Relaxed structures: Fm-3m PbS(110) on R-3c LaAlO3(11-20)

3 cells of PbS(110) on 2 of LaAlO3(11-20), with [1-1-2] along [2-201]; the film is strained by +3.9% and +3.6% in the plane and −3.2% along its normal. The learned potential PET-MAD placed the film on the substrate, for up to three pairs of terminations. DFT then relaxed up to 6 Å on each side of the interface, with the rest of the substrate held and the rest of the film rigid, and the same atoms of each slab alone.

The interface (28 Al, 28 La, 84 O, 33 Pb and 33 S atoms), relaxed in r2SCAN+rVV10:
206
Lattice="-0.0204 7.5582 0 -10.6788 0 0 0 0 53.76" pbc="T T F"
O -7.018 0.018 6.78
O -1.679 0.018 6.78
O -9.016 3.761 6.777
O -3.677 3.761 6.777
La -8.016 1.891 7.745
La -2.677 1.891 7.745
O -10.692 5.671 7.684
La -8.026 5.672 7.704
O -5.353 5.671 7.684
La -2.687 5.672 7.704
O -5.345 1.888 7.809
O -0.005 1.888 7.809
Al -10.479 3.797 7.87
Al -5.139 3.797 7.87
Al -5.572 7.542 7.871
Al -0.233 7.542 7.871
O -6.788 3.825 8.88
O -1.448 3.825 8.88
O -9.264 7.513 8.889
O -3.925 7.513 8.889
O -9.502 3.83 9.38
O -4.162 3.83 9.38
O -6.55 7.504 9.38
O -1.21 7.504 9.38
O -8.012 1.89 10.364
O -2.673 1.89 10.364
Al -8.012 0.007 10.468
Al -2.673 0.007 10.468
La -5.344 1.89 10.471
La -0.005 1.89 10.471
Al -8.017 3.771 10.467
Al -2.678 3.771 10.467
La -5.354 5.671 10.491
La -0.015 5.671 10.491
O -8.025 5.668 10.559
O -2.686 5.668 10.559
O -9.459 0.08 11.684
O -4.12 0.08 11.684
O -6.569 3.7 11.682
O -1.229 3.7 11.682
O -6.806 0.086 11.949
O -1.466 0.086 11.949
O -9.224 3.691 11.95
O -3.884 3.691 11.95
O -5.355 5.669 12.994
O -0.015 5.669 12.994
Al -5.339 0 13.145
Al 0 0 13.145
La -8.014 1.89 13.145
La -2.675 1.89 13.145
Al -5.35 3.779 13.145
Al -0.01 3.779 13.145
La -8.024 5.669 13.145
La -2.685 5.669 13.145
O -5.345 1.89 13.295
O -0.005 1.89 13.295
O -6.76 3.885 14.407
O -1.42 3.885 14.407
O -9.289 7.452 14.407
O -3.95 7.452 14.407
O -9.43 3.885 14.558
O -4.09 3.885 14.558
O -6.619 7.452 14.558
O -1.28 7.452 14.558
O -8.014 1.89 15.669
O -2.675 1.89 15.669
Al -8.009 0 15.82
Al -2.67 0 15.82
La -5.345 1.89 15.82
La -0.005 1.89 15.82
Al -8.019 3.779 15.82
Al -2.68 3.779 15.82
La -5.355 5.669 15.82
La -0.015 5.669 15.82
O -8.024 5.669 15.97
O -2.685 5.669 15.97
O -9.419 0.106 17.082
O -4.08 0.106 17.082
O -6.609 3.673 17.082
O -1.27 3.673 17.082
O -6.75 0.106 17.232
O -1.41 0.106 17.232
O -9.279 3.673 17.232
O -3.939 3.673 17.232
O -5.355 5.669 18.344
O -0.015 5.669 18.344
Al -5.339 0 18.494
Al 0 0 18.494
La -8.014 1.89 18.494
La -2.675 1.89 18.494
Al -5.35 3.779 18.494
Al -0.01 3.779 18.494
La -8.024 5.669 18.494
La -2.685 5.669 18.494
O -5.345 1.89 18.645
O -0.005 1.89 18.645
O -6.799 3.882 19.728
O -1.458 3.869 19.706
O -9.235 7.471 19.703
O -3.913 7.482 19.708
O -4.119 3.847 19.944
O -1.249 7.473 19.942
O -9.464 3.855 19.968
O -6.581 7.464 19.967
O -7.988 1.892 21.07
O -2.648 1.888 21.088
Al -2.704 7.543 21.148
Al -8.004 0.001 21.187
La -10.663 1.916 21.167
La -5.369 1.89 21.176
Al -8.022 3.782 21.205
Al -2.67 3.796 21.157
La -5.346 5.682 21.188
O -2.712 5.67 21.246
La -0.022 5.656 21.164
O -8.053 5.666 21.323
O -9.464 0.065 22.296
O -4.146 0.087 22.328
O -1.194 3.752 22.31
O -6.585 3.756 22.359
O -3.897 3.73 22.669
O -1.481 7.538 22.668
O -6.809 0.042 22.758
O -9.221 3.669 22.778
Al -10.564 0.001 23.682
La -2.697 1.877 23.736
Al -5.454 3.815 23.746
O -5.2 5.665 23.728
O -0.023 5.667 23.739
La -2.656 5.691 23.84
Al -5.215 0.015 23.896
O -0.161 1.824 23.857
O -5.334 1.949 23.885
Al -0.154 3.733 23.9
La -8.085 5.706 23.883
La -7.935 1.929 24.083
O -3.64 0.056 24.93
O -1.778 3.718 24.852
O -9.287 0.032 24.96
O -6.703 3.946 25.05
S -6.516 7.463 25.993
S -9.554 3.61 26.056
Pb -10.47 1.032 26.713
S -1.765 6.133 26.842
Pb -3.084 3.814 26.883
Pb -7.108 5.024 27.09
Pb -3.962 0.131 27.289
Pb -10.61 4.941 28.628
S -8.797 0.04 28.711
S -1.574 2.673 28.747
S -4.818 5.327 28.714
Pb -7.056 2.1 28.802
S -8.641 3.507 30.592
S -5.346 1.15 30.689
Pb -3.234 3.882 30.743
Pb -6.749 6.244 30.738
Pb -10.455 1.138 30.79
S -1.535 6.147 30.803
Pb -6.931 2.491 32.763
S -1.591 2.491 32.763
Pb -10.497 5.01 32.763
S -5.158 5.01 32.763
S -8.724 7.53 32.763
Pb -3.385 7.53 32.763
Pb -10.487 1.231 34.797
S -5.147 1.231 34.797
S -8.714 3.751 34.797
Pb -3.374 3.751 34.797
Pb -6.941 6.27 34.797
S -1.602 6.27 34.797
Pb -6.931 2.491 36.832
S -1.591 2.491 36.832
Pb -10.497 5.01 36.832
S -5.158 5.01 36.832
S -8.724 7.53 36.832
Pb -3.385 7.53 36.832
Pb -10.487 1.231 38.867
S -5.147 1.231 38.867
S -8.714 3.751 38.867
Pb -3.374 3.751 38.867
Pb -6.941 6.27 38.867
S -1.602 6.27 38.867
Pb -6.931 2.491 40.901
S -1.591 2.491 40.901
Pb -10.497 5.01 40.901
S -5.158 5.01 40.901
S -8.724 7.53 40.901
Pb -3.385 7.53 40.901
S -5.03 1.402 42.842
S -8.597 3.921 42.842
S -1.484 6.441 42.842
Pb -10.58 1.099 42.875
Pb -3.468 3.619 42.875
Pb -7.034 6.138 42.875
Pb -6.994 2.414 45.118
Pb -10.561 4.933 45.118
Pb -3.448 7.452 45.118
S -1.699 2.334 45.199
S -5.265 4.854 45.199
S -8.831 7.373 45.199
S -5.351 0.953 46.878
S -8.917 3.473 46.878
S -1.805 5.992 46.878
Pb -10.431 1.31 46.961
Pb -3.318 3.83 46.961
Pb -6.885 6.349 46.961

The strained slab of Fm-3m PbS(110) alone (33 Pb and 33 S atoms), relaxed in r2SCAN+rVV10:
66
Lattice="-0.0204 7.5582 0 -10.6788 0 0 0 0 33.6" pbc="T T F"
Pb -0.033 0.938 6.689
Pb -3.6 3.456 6.689
Pb -7.166 5.974 6.688
S -5.114 1.305 6.753
S -8.682 3.824 6.752
S -1.569 6.346 6.753
Pb -7.021 2.386 8.519
S -1.668 2.408 8.454
Pb -10.588 4.908 8.521
S -5.234 4.925 8.452
S -8.8 7.446 8.452
Pb -3.475 7.426 8.521
Pb -10.585 1.106 10.752
S -5.035 1.415 10.782
Pb -3.473 3.624 10.752
S -8.601 3.934 10.782
Pb -7.04 6.143 10.752
S -1.488 6.456 10.783
Pb -6.936 2.504 12.729
S -1.597 2.504 12.729
Pb -10.502 5.023 12.729
S -5.163 5.023 12.729
S -8.729 7.543 12.729
Pb -3.39 7.543 12.729
Pb -10.492 1.244 14.764
S -5.153 1.244 14.764
S -8.719 3.764 14.764
Pb -3.38 3.764 14.764
Pb -6.946 6.283 14.764
S -1.607 6.283 14.764
Pb -6.936 2.504 16.799
S -1.597 2.504 16.799
Pb -10.502 5.023 16.799
S -5.163 5.023 16.799
S -8.729 7.543 16.799
Pb -3.39 7.543 16.799
Pb -10.492 1.244 18.833
S -5.153 1.244 18.833
S -8.719 3.764 18.833
Pb -3.38 3.764 18.833
Pb -6.946 6.283 18.833
S -1.607 6.283 18.833
Pb -6.936 2.504 20.868
S -1.597 2.504 20.868
Pb -10.502 5.023 20.868
S -5.163 5.023 20.868
S -8.729 7.543 20.868
Pb -3.39 7.543 20.868
Pb -10.585 1.112 22.841
S -5.035 1.415 22.808
Pb -3.473 3.632 22.841
S -8.602 3.934 22.808
Pb -7.039 6.151 22.841
S -1.489 6.454 22.808
Pb -7 2.427 25.084
Pb -10.566 4.946 25.084
Pb -3.453 7.465 25.084
S -1.704 2.347 25.165
S -5.27 4.867 25.165
S -8.837 7.386 25.165
S -5.356 0.966 26.844
S -8.922 3.486 26.844
S -1.81 6.005 26.844
Pb -10.436 1.323 26.927
Pb -3.324 3.843 26.927
Pb -6.89 6.362 26.927

The interface (28 Al, 28 La, 84 O, 33 Pb and 33 S atoms), relaxed in r2SCAN+rVV10:
206
Lattice="-0.0204 7.5582 0 -10.6788 0 0 0 0 53.76" pbc="T T F"
O -8.99 0.021 6.765
O -3.65 0.021 6.765
O -7.043 3.759 6.767
O -1.704 3.759 6.767
La -8.025 5.67 7.706
O -5.355 5.668 7.66
La -2.686 5.67 7.706
O -0.015 5.668 7.66
O -10.682 1.89 7.793
La -8.014 1.893 7.75
O -5.343 1.89 7.793
La -2.674 1.893 7.75
Al -5.569 3.799 7.855
Al -0.229 3.799 7.855
Al -10.48 7.539 7.854
Al -5.141 7.539 7.854
O -9.275 3.832 8.919
O -3.936 3.832 8.919
O -6.774 7.505 8.915
O -1.435 7.505 8.915
O -6.558 3.844 9.344
O -1.219 3.844 9.344
O -9.491 7.489 9.342
O -4.151 7.489 9.342
O -8.014 1.889 10.352
O -2.675 1.889 10.352
Al -8.024 0.007 10.469
Al -2.685 0.007 10.469
La -5.345 1.892 10.474
La -0.006 1.892 10.474
Al -8.004 3.772 10.47
Al -2.665 3.772 10.47
La -5.355 5.67 10.488
La -0.016 5.67 10.488
O -8.023 5.67 10.575
O -2.683 5.67 10.575
O -6.634 0.082 11.762
O -1.295 0.082 11.762
O -9.393 3.697 11.765
O -4.053 3.697 11.765
O -9.291 0.105 11.872
O -3.952 0.105 11.872
O -6.736 3.671 11.871
O -1.396 3.671 11.871
O -5.355 5.669 12.997
O -0.015 5.669 12.997
Al -5.339 0 13.147
Al 0 0 13.147
La -8.014 1.89 13.147
La -2.675 1.89 13.147
Al -5.35 3.779 13.147
Al -0.01 3.779 13.147
La -8.024 5.669 13.147
La -2.685 5.669 13.147
O -5.345 1.89 13.298
O -0.005 1.89 13.298
O -6.76 3.885 14.409
O -1.42 3.885 14.409
O -9.289 7.452 14.409
O -3.95 7.452 14.409
O -9.43 3.885 14.56
O -4.09 3.885 14.56
O -6.619 7.452 14.56
O -1.28 7.452 14.56
O -8.014 1.89 15.672
O -2.675 1.89 15.672
Al -8.009 0 15.822
Al -2.67 0 15.822
La -5.345 1.89 15.822
La -0.005 1.89 15.822
Al -8.019 3.779 15.822
Al -2.68 3.779 15.822
La -5.355 5.669 15.822
La -0.015 5.669 15.822
O -8.024 5.669 15.973
O -2.685 5.669 15.973
O -9.419 0.106 17.084
O -4.08 0.106 17.084
O -6.609 3.673 17.084
O -1.27 3.673 17.084
O -6.75 0.106 17.235
O -1.41 0.106 17.235
O -9.279 3.673 17.235
O -3.939 3.673 17.235
O -5.355 5.669 18.346
O -0.015 5.669 18.346
Al -5.339 0 18.497
Al 0 0 18.497
La -8.014 1.89 18.497
La -2.675 1.89 18.497
Al -5.35 3.779 18.497
Al -0.01 3.779 18.497
La -8.024 5.669 18.497
La -2.685 5.669 18.497
O -5.345 1.89 18.647
O -0.005 1.89 18.647
O -9.334 3.878 19.826
O -3.999 3.855 19.8
O -1.334 3.873 19.847
O -6.728 7.423 19.8
O -1.366 7.451 19.804
O -6.665 3.884 19.879
O -9.384 7.484 19.877
O -4.04 7.499 19.851
O -7.971 1.893 21.079
O -2.631 1.888 21.077
Al -2.657 7.553 21.147
La -10.681 1.857 21.191
La -5.338 1.921 21.165
Al -8.033 3.795 21.206
Al -2.701 3.784 21.154
La -10.676 5.663 21.19
La -5.367 5.652 21.179
O -2.727 5.673 21.23
Al -8.017 7.54 21.188
O -8.073 5.668 21.348
O -6.589 0.064 22.349
O -9.404 3.636 22.42
O -4.118 3.709 22.362
O -1.244 7.545 22.38
O -3.905 0.088 22.623
O -1.421 3.787 22.617
O -9.252 0.109 22.713
O -6.765 3.776 22.724
Al -5.448 0.022 23.693
O -5.204 5.726 23.743
La -2.654 5.679 23.721
O -5.314 1.883 23.849
Al -10.572 3.717 23.763
O -10.662 5.614 23.784
Al -0.135 0.02 23.918
La -7.931 1.862 23.89
La -2.702 1.868 23.855
O -0.228 1.911 23.856
Al -5.181 3.797 23.913
La -8.085 5.634 24.037
O -3.556 3.876 24.878
O -1.727 7.447 24.959
O -6.736 7.479 24.977
O -9.332 3.65 25.079
S -9.507 0.069 25.978
S -6.47 3.99 26.026
Pb -5.556 6.537 26.731
S -3.543 1.459 26.856
Pb -2.245 3.781 26.891
Pb -8.914 2.534 27.081
Pb -1.379 7.431 27.304
Pb -5.402 2.62 28.634
S -0.493 2.257 28.718
S -7.227 7.506 28.713
S -3.776 4.891 28.766
Pb -8.97 5.444 28.81
S -7.382 4.039 30.601
Pb -9.274 1.315 30.744
S -10.678 6.402 30.693
S -3.816 1.413 30.797
Pb -2.109 3.682 30.75
Pb -5.571 6.415 30.798
S -7.3 0.023 32.769
Pb -1.96 0.023 32.769
Pb -5.527 2.542 32.769
S -0.187 2.542 32.769
Pb -9.093 5.062 32.769
S -3.754 5.062 32.769
Pb -9.083 1.283 34.804
S -3.744 1.283 34.804
S -7.31 3.802 34.804
Pb -1.971 3.802 34.804
Pb -5.537 6.322 34.804
S -0.198 6.322 34.804
S -7.3 0.023 36.839
Pb -1.96 0.023 36.839
Pb -5.527 2.542 36.839
S -0.187 2.542 36.839
Pb -9.093 5.062 36.839
S -3.754 5.062 36.839
Pb -9.083 1.283 38.873
S -3.744 1.283 38.873
S -7.31 3.802 38.873
Pb -1.971 3.802 38.873
Pb -5.537 6.322 38.873
S -0.198 6.322 38.873
S -7.3 0.023 40.908
Pb -1.96 0.023 40.908
Pb -5.527 2.542 40.908
S -0.187 2.542 40.908
Pb -9.093 5.062 40.908
S -3.754 5.062 40.908
S -3.626 1.453 42.848
S -7.193 3.973 42.848
S -0.08 6.492 42.848
Pb -9.176 1.151 42.881
Pb -2.064 3.67 42.881
Pb -5.63 6.189 42.881
Pb -5.59 2.465 45.124
Pb -9.157 4.984 45.124
Pb -2.044 7.504 45.124
S -0.295 2.386 45.205
S -3.861 4.905 45.205
S -7.428 7.424 45.205
S -3.947 1.005 46.884
S -7.513 3.524 46.884
S -0.401 6.044 46.884
Pb -9.027 1.362 46.967
Pb -1.914 3.881 46.967
Pb -5.481 6.401 46.967

The interface (28 Al, 28 La, 84 O, 33 Pb and 33 S atoms), relaxed in r2SCAN+rVV10:
206
Lattice="-0.0204 7.5582 0 -10.6788 0 0 0 0 53.76" pbc="T T F"
O -9.022 0.021 6.631
O -3.682 0.021 6.631
O -9.048 3.772 6.675
O -3.709 3.772 6.675
O -5.52 5.679 7.478
O -0.18 5.679 7.478
La -8.076 1.896 7.618
O -5.452 1.883 7.645
La -2.736 1.896 7.618
O -0.112 1.883 7.645
La -8.083 5.682 7.599
La -2.744 5.682 7.599
Al -10.54 3.81 7.745
Al -5.201 3.81 7.745
Al -10.53 7.535 7.723
Al -5.19 7.535 7.723
O -6.767 3.824 8.827
O -1.428 3.824 8.827
O -6.718 7.517 8.906
O -1.378 7.517 8.906
O -9.435 7.45 9.148
O -4.096 7.45 9.148
O -9.489 3.871 9.216
O -4.15 3.871 9.216
O -8.032 1.891 10.219
O -2.693 1.891 10.219
Al -8.014 0.006 10.343
Al -2.675 0.006 10.343
La -5.359 1.877 10.346
La -0.02 1.877 10.346
Al -8.011 3.773 10.342
Al -2.672 3.773 10.342
La -5.397 5.689 10.37
La -0.058 5.689 10.37
O -7.969 5.666 10.462
O -2.629 5.666 10.462
O -6.587 3.672 11.585
O -1.248 3.672 11.585
O -9.346 0.093 11.696
O -6.683 0.099 11.69
O -4.007 0.093 11.696
O -1.344 0.099 11.69
O -9.243 3.693 11.805
O -3.903 3.693 11.805
O -5.355 5.669 12.87
O -0.015 5.669 12.87
Al -5.339 0 13.02
Al 0 0 13.02
La -8.014 1.89 13.02
La -2.675 1.89 13.02
Al -5.35 3.779 13.02
Al -0.01 3.779 13.02
La -8.024 5.669 13.02
La -2.685 5.669 13.02
O -5.345 1.89 13.171
O -0.005 1.89 13.171
O -6.76 3.885 14.282
O -1.42 3.885 14.282
O -9.289 7.452 14.282
O -3.95 7.452 14.282
O -9.43 3.885 14.433
O -4.09 3.885 14.433
O -6.619 7.452 14.433
O -1.28 7.452 14.433
O -8.014 1.89 15.545
O -2.675 1.89 15.545
Al -8.009 0 15.695
Al -2.67 0 15.695
La -5.345 1.89 15.695
La -0.005 1.89 15.695
Al -8.019 3.779 15.695
Al -2.68 3.779 15.695
La -5.355 5.669 15.695
La -0.015 5.669 15.695
O -8.024 5.669 15.845
O -2.685 5.669 15.845
O -9.419 0.106 16.957
O -4.08 0.106 16.957
O -6.609 3.673 16.957
O -1.27 3.673 16.957
O -6.75 0.106 17.108
O -1.41 0.106 17.108
O -9.279 3.673 17.108
O -3.939 3.673 17.108
O -5.355 5.669 18.219
O -0.015 5.669 18.219
Al -5.339 0 18.37
Al 0 0 18.37
La -8.014 1.89 18.37
La -2.675 1.89 18.37
Al -5.35 3.779 18.37
Al -0.01 3.779 18.37
La -8.024 5.669 18.37
La -2.685 5.669 18.37
O -5.345 1.89 18.52
O -0.005 1.89 18.52
O -9.266 7.461 19.606
O -3.932 7.466 19.613
O -9.354 3.885 19.709
O -6.689 3.884 19.711
O -4.017 3.886 19.694
O -1.347 3.892 19.725
O -6.611 7.442 19.802
O -1.258 7.448 19.817
O -7.953 1.883 20.93
O -2.635 1.891 20.874
La -5.343 1.914 21.01
Al -8.031 3.794 21.046
La -5.372 5.645 21.032
Al -8.041 7.538 21.044
Al -2.659 0.015 21.065
La -0.088 1.876 21.065
Al -2.69 3.771 21.064
La -10.683 5.677 21.06
O -8.047 5.669 21.209
O -2.693 5.675 21.19
O -9.49 0.133 22.225
O -4.104 0.103 22.229
O -4.11 3.671 22.226
O -9.396 3.631 22.285
O -6.773 0.065 22.534
O -6.726 3.712 22.495
O -1.425 3.709 22.544
O -1.446 0.088 22.584
Al -5.264 0.026 23.571
La -8.056 1.866 23.603
Al -10.569 3.739 23.63
O -0.021 5.632 23.601
O -5.485 5.662 23.625
Al -5.181 3.769 23.655
La -2.705 5.716 23.681
Al -10.549 0.017 23.806
O -5.494 1.907 23.912
O -0.134 1.913 23.89
La -8.058 5.643 23.884
La -2.696 1.85 24.126
O -8.885 0.012 24.716
O -3.689 3.905 24.734
O -4.011 7.466 24.836
O -9.255 3.792 24.902
S -1.093 7.272 25.954
S -6.895 4.675 26.788
Pb -8.775 2.711 26.857
Pb -1.672 4.673 26.867
Pb -4.93 7.391 26.901
S -3.438 2.144 27.16
Pb -1.513 0.854 28.493
S -10.457 3.797 28.733
S -3.189 5.992 28.675
Pb -5.188 3.52 28.802
Pb -8.51 6.119 28.765
S -6.876 1.15 28.963
S -7.149 4.855 30.805
Pb -5.098 0.014 30.924
Pb -8.651 2.33 30.874
S -10.466 7.23 30.935
S -3.384 2.213 30.956
Pb -1.458 4.949 30.986
S -6.884 1.08 32.919
Pb -1.545 1.08 32.919
S -10.451 3.599 32.919
Pb -5.111 3.599 32.919
Pb -8.678 6.119 32.919
S -3.338 6.119 32.919
Pb -8.667 2.34 34.953
S -3.328 2.34 34.953
S -6.894 4.859 34.953
Pb -1.555 4.859 34.953
S -10.461 7.379 34.953
Pb -5.121 7.379 34.953
S -6.884 1.08 36.988
Pb -1.545 1.08 36.988
S -10.451 3.599 36.988
Pb -5.111 3.599 36.988
Pb -8.678 6.119 36.988
S -3.338 6.119 36.988
Pb -8.667 2.34 39.023
S -3.328 2.34 39.023
S -6.894 4.859 39.023
Pb -1.555 4.859 39.023
S -10.461 7.379 39.023
Pb -5.121 7.379 39.023
S -6.884 1.08 41.057
Pb -1.545 1.08 41.057
S -10.451 3.599 41.057
Pb -5.111 3.599 41.057
Pb -8.678 6.119 41.057
S -3.338 6.119 41.057
Pb -8.761 2.208 43.031
S -3.211 2.51 42.997
Pb -1.648 4.727 43.031
S -6.777 5.03 42.997
Pb -5.215 7.247 43.031
S -10.343 7.549 42.997
Pb -1.608 1.003 45.273
Pb -5.175 3.522 45.273
Pb -8.741 6.041 45.273
S -6.992 0.923 45.354
S -10.558 3.443 45.354
S -3.446 5.962 45.354
S -3.531 2.062 47.034
S -7.098 4.581 47.034
S -10.664 7.101 47.034
Pb -8.611 2.419 47.117
Pb -1.499 4.938 47.117
Pb -5.065 7.458 47.117
